Relaxed surfaces of CrTi2N3 (I4/mmm)

Miller indices refer to the conventional cell with roughly a = 3.0 Å, c = 12.6 Å. A slab's termination, or an adsorbate's site, needn't be the most stable one. Unless it was free, the lattice is the bulk crystal's, which may come from another functional.

A (001) slab (4 Cr, 12 N and 8 Ti atoms), relaxed in r2SCAN:
24
Lattice="4.2087 0 0 0 4.2143 0 0 0 25.1396" pbc="T T F"
N 0 0 7.309
N 2.104 2.107 7.309
Ti 2.104 0 7.476
Ti 0 2.107 7.476
Cr 0 0 9.44
N 2.104 0 9.411
N 0 2.107 9.411
Cr 2.104 2.107 9.44
N 0 0 11.522
Ti 2.104 0 11.468
Ti 0 2.107 11.468
N 2.104 2.107 11.522
N 2.104 0 13.618
N 0 2.107 13.618
Ti 0 0 13.671
Ti 2.104 2.107 13.671
N 0 0 15.729
Cr 2.104 0 15.7
Cr 0 2.107 15.7
N 2.104 2.107 15.729
Ti 0 0 17.664
Ti 2.104 2.107 17.664
N 2.104 0 17.831
N 0 2.107 17.831

A (110) slab (6 Cr, 18 N and 12 Ti atoms), relaxed in r2SCAN:
36
Lattice="4.2143 0 0 -2.1071 6.2871 0 0 0 25.2218" pbc="T T F"
Cr 0 0 7.248
N 2.107 0 7.33
N 0 2.111 7.308
N 2.107 4.176 7.308
Ti 2.107 2.061 7.455
Ti 0 4.226 7.455
Cr 2.107 0 9.417
N 2.107 2.075 9.424
N 0 4.212 9.424
N 0 0 9.511
Ti 0 2.001 9.466
Ti 2.107 4.286 9.466
N 2.107 0 11.538
Ti 2.107 2.044 11.532
Ti 0 4.243 11.532
Cr 0 0 11.583
N 0 2.082 11.575
N 2.107 4.206 11.575
Cr 2.107 0 13.639
N 2.107 2.082 13.647
N 0 4.206 13.647
N 0 0 13.684
Ti 0 2.044 13.69
Ti 2.107 4.243 13.69
N 2.107 0 15.711
Cr 0 0 15.805
Ti 2.107 2.001 15.756
N 0 2.075 15.797
N 2.107 4.212 15.797
Ti 0 4.286 15.756
Ti 0 2.062 17.767
Ti 2.107 4.225 17.767
N 0 0 17.891
N 2.107 2.111 17.915
N 0 4.176 17.915
Cr 2.107 0 17.973
